Relaxed surfaces of TaRuSi (Ima2)

Miller indices refer to the conventional cell with roughly a = 7.3 Å, b = 11.1 Å, c = 6.5 Å. A slab's termination, or an adsorbate's site, needn't be the most stable one. Unless it was free, the lattice is the bulk crystal's, which may come from another functional.

A (101) slab (12 Ru, 12 Si and 12 Ta atoms), relaxed in RPBE with the first 18 atoms held:
36
Lattice="7.4682 0 0 -1.0067 7.4001 0 0 0 23.4824" pbc="T T F"
Ru 0.848 0.971 9.9
Si 5.933 6.302 9.89
Ta 2.689 3.101 10.303
Ru 3.512 6.148 10.364
Ru 5.38 4.035 10.687
Ta 5.634 1.25 10.91
Ta 0.717 5.625 10.98
Si 3 0.581 11.117
Si 0.145 3.021 11.152
Si 3.644 4.667 12.33
Ru 5.51 6.31 12.34
Ta 0.911 1.021 12.743
Ru 3.819 2.247 12.804
Ru 1.473 3.814 13.127
Ta 6.147 3.689 13.35
Ta 2.671 6.807 13.42
Si 5.84 0.989 13.557
Si 0.167 5.89 13.592
Si 0.699 1.078 7.362
Ru 2.38 2.763 7.839
Ta 4.498 5.098 8.075
Ru -0.17 6.146 8.085
Ru 6.004 0.462 8.328
Si 4.785 2.555 8.311
Si 1.93 5.096 8.367
Ta 3.271 0.342 8.542
Ta -0.243 3.469 8.611
Ru 3.721 4.277 14.81
Si 2.308 2.308 14.993
Ru -0.111 2.028 15.148
Ta 5.612 6.415 15.202
Ru 0.868 7.346 15.366
Ta 0.813 4.644 15.643
Ta 4.64 1.408 15.671
Si 5.806 3.818 16.101
Si 3.029 6.294 16.084

A (101) slab (12 Ru, 12 Si and 12 Ta atoms), relaxed in RPBE with the first 18 atoms held:
36
Lattice="7.4682 0 0 -1.0067 7.4001 0 0 0 23.4824" pbc="T T F"
Si 0.699 1.078 6.112
Ru 2.38 2.763 6.589
Ta 4.498 5.098 6.825
Ru -0.17 6.146 6.835
Ru 6.004 0.462 7.078
Si 4.785 2.555 7.061
Si 1.93 5.096 7.117
Ta 3.271 0.342 7.292
Ta -0.243 3.469 7.361
Ru 0.848 0.971 8.65
Si 5.933 6.302 8.64
Ta 2.689 3.101 9.053
Ru 3.512 6.148 9.114
Ru 5.38 4.035 9.437
Ta 5.634 1.25 9.66
Ta 0.717 5.625 9.73
Si 3 0.581 9.867
Si 0.145 3.021 9.902
Ru 5.511 6.281 11.065
Si 3.684 4.631 11.169
Ta 1.002 1.112 11.572
Ru 3.812 2.234 11.582
Ru 1.471 3.809 11.935
Ta 6.145 3.641 12.135
Si 5.876 0.94 12.211
Si 0.139 5.93 12.237
Ta 2.698 6.779 12.163
Ru 3.703 4.257 13.629
Ru -0.143 2.001 13.915
Si 2.263 2.349 13.886
Ta 5.601 6.402 13.918
Ru 0.85 7.361 14.089
Ta 4.655 1.421 14.346
Ta 0.795 4.717 14.364
Si 3.024 6.319 14.822
Si 5.82 3.834 14.858

A (101) slab with OH added as an adsorbate (1 H, 1 O, 12 Ru, 12 Si and 12 Ta atoms), relaxed in RPBE with the first 18 atoms held:
38
Lattice="7.4682 0 0 -1.0067 7.4001 0 0 0 23.4824" pbc="T T F"
Si 5.806 3.818 6.132
Si 3.029 6.294 6.148
Ta 4.64 1.408 6.562
Ta 0.813 4.644 6.589
Ru 0.868 7.346 6.867
Ta 5.612 6.415 7.031
Ru -0.111 2.028 7.084
Si 2.308 2.308 7.239
Ru 3.721 4.277 7.423
Si 0.167 5.89 8.64
Si 5.84 0.989 8.675
Ta 2.671 6.807 8.813
Ta 6.147 3.689 8.882
Ru 1.473 3.814 9.106
Ru 3.819 2.247 9.429
Ta 0.911 1.021 9.49
Si 3.644 4.667 9.902
Ru 5.51 6.31 9.893
Si 3.027 0.646 11.095
Si 0.174 3.065 11.053
Ta 5.654 1.319 11.381
Ta 0.781 5.676 11.356
Ru 5.358 4.009 11.508
Ru 3.438 6.112 11.847
Ta 2.723 3.193 11.98
Ru 0.945 1.083 12.338
Si 5.836 6.349 12.264
Ta -0.173 3.529 13.598
Ta 3.329 0.38 13.672
Si 4.817 2.663 13.825
Ru 6.042 0.516 13.881
Si 2.035 5.147 13.889
Ru -0.149 6.157 14.02
Ru 2.383 2.77 14.422
Ta 4.604 5.213 14.533
Si 0.731 1.066 14.863
O 4.564 5.289 16.421
H 4.056 5.744 17.106

A (101) slab with OH added as an adsorbate (1 H, 1 O, 12 Ru, 12 Si and 12 Ta atoms), relaxed in RPBE with the first 18 atoms held:
38
Lattice="7.4682 0 0 -1.0067 7.4001 0 0 0 23.4824" pbc="T T F"
Si 0.699 1.078 6.112
Ru 2.38 2.763 6.589
Ta 4.498 5.098 6.825
Ru -0.17 6.146 6.835
Ru 6.004 0.462 7.078
Si 4.785 2.555 7.061
Si 1.93 5.096 7.117
Ta 3.271 0.342 7.292
Ta -0.243 3.469 7.361
Ru 0.848 0.971 8.65
Si 5.933 6.302 8.64
Ta 2.689 3.101 9.053
Ru 3.512 6.148 9.114
Ru 5.38 4.035 9.437
Ta 5.634 1.25 9.66
Ta 0.717 5.625 9.73
Si 3 0.581 9.867
Si 0.145 3.021 9.902
Ru 5.536 6.285 11.053
Si 3.689 4.633 11.158
Ta 0.999 1.089 11.576
Ru 3.827 2.239 11.563
Ru 1.459 3.806 11.919
Ta 6.166 3.654 12.128
Ta 2.703 6.789 12.135
Si 5.882 0.945 12.203
Si 0.18 5.882 12.303
Ru 3.687 4.301 13.597
Si 2.251 2.379 13.843
Ru -0.144 2.026 13.891
Ta 5.641 6.442 13.908
Ru 0.874 7.375 14.092
Ta 4.649 1.472 14.314
Ta 0.845 4.729 14.666
Si 5.778 3.867 14.818
Si 3.087 6.387 14.763
O 1.098 4.515 16.559
H 1.892 4.269 17.056

A (101) slab (12 Ru, 12 Si and 12 Ta atoms), relaxed in RPBE with the first 18 atoms held:
36
Lattice="7.4682 0 0 -1.0067 7.4001 0 0 0 23.4824" pbc="T T F"
Si 5.806 3.818 6.132
Si 3.029 6.294 6.148
Ta 4.64 1.408 6.562
Ta 0.813 4.644 6.589
Ru 0.868 7.346 6.867
Ta 5.612 6.415 7.031
Ru -0.111 2.028 7.084
Si 2.308 2.308 7.239
Ru 3.721 4.277 7.423
Si 0.167 5.89 8.64
Si 5.84 0.989 8.675
Ta 2.671 6.807 8.813
Ta 6.147 3.689 8.882
Ru 1.473 3.814 9.106
Ru 3.819 2.247 9.429
Ta 0.911 1.021 9.49
Si 3.644 4.667 9.902
Ru 5.51 6.31 9.893
Si 3.033 0.659 11.115
Si 0.194 3.066 11.068
Ta 0.859 5.651 11.347
Ta 5.636 1.362 11.386
Ru 5.361 4.016 11.54
Ru 3.495 6.123 11.88
Ta 2.77 3.21 12.029
Si 5.956 6.488 12.166
Ru 0.975 1.102 12.381
Ta -0.163 3.488 13.623
Ta 3.349 0.356 13.703
Ru 6.073 0.494 13.894
Si 4.845 2.591 13.984
Si 1.988 5.131 14.014
Ru -0.175 6.146 14.019
Ta 4.604 5.158 14.095
Ru 2.426 2.77 14.46
Si 0.765 1.049 14.886

A (231) slab (24 Ru, 24 Si and 24 Ta atoms), relaxed in RPBE with the first 36 atoms held:
72
Lattice="7.4682 0 0 -2.1235 14.8402 0 0 0 23.6339" pbc="T T F"
Si 3.433 4.738 9.883
Si 0.593 7.212 9.886
Si 2.345 12.128 9.919
Si -0.495 14.602 9.922
Ta 2.883 2.118 10.05
Ta 5.517 6.387 10.105
Ta 4.434 13.804 10.087
Ta 2.059 9.49 10.186
Ru -0.735 9.29 10.345
Ru 5.558 3.571 10.503
Ru 4.497 10.992 10.503
Ta -0.289 12.034 10.612
Ru 0.088 1.596 10.667
Ta 0.929 4.718 10.817
Si 5.135 1.153 10.896
Ru 2.826 6.919 10.963
Si 4.562 8.643 11.317
Ru 1.526 14.065 11.286
Si 0.571 10.089 12.317
Si 5.2 12.563 12.32
Si 1.607 2.639 12.352
Si 6.235 5.113 12.355
Ta 3.696 4.315 12.52
Ta 0.021 7.469 12.484
Ta 2.655 11.738 12.538
Ta 1.321 0.001 12.619
Ru 3.872 14.641 12.778
Ru 3.758 1.502 12.937
Ru 2.697 8.922 12.937
Ta 6.441 2.545 13.046
Ru 4.695 6.946 13.1
Ta 5.536 10.069 13.25
Si 2.273 6.504 13.33
Ru -0.035 12.27 13.397
Ru 0.788 4.576 13.719
Si 1.7 13.994 13.751
Si 4.123 14.226 7.346
Si 3.428 1.821 7.365
Si 5.224 6.779 7.388
Si 2.372 9.285 7.406
Ta 1.011 0.905 7.81
Ta -0.074 8.351 7.806
Ta 3.543 11.708 7.793
Ta 4.803 4.199 7.877
Ru 2.105 3.798 8.136
Ta 2.586 6.657 8.218
Ru -1.227 13.08 8.163
Ru -0.187 5.551 8.308
Si 5.887 10.627 8.308
Ru 0.818 11.065 8.319
Ta 1.588 14.104 8.361
Ru 5.562 1.456 8.547
Si -0.171 3.136 8.585
Ru 4.399 8.731 8.825
Ta 1.959 2.379 14.917
Ta 0.751 9.813 14.9
Ta 4.65 12.867 14.851
Si 7.349 0.627 15.031
Ta 5.928 5.381 14.951
Si 3.333 10.485 15
Si 4.471 3.163 15.112
Ru 3.194 5.237 15.126
Ru 1.01 7.076 15.179
Si 6.25 7.993 15.159
Ru -0.056 14.48 15.206
Ta 3.654 7.907 15.342
Ru 2.024 12.436 15.39
Ta 4.831 0.664 15.46
Ru 6.869 2.954 15.652
Ru 5.657 10.293 15.688
Si -0.328 12.183 15.974
Si 0.997 4.794 16.169
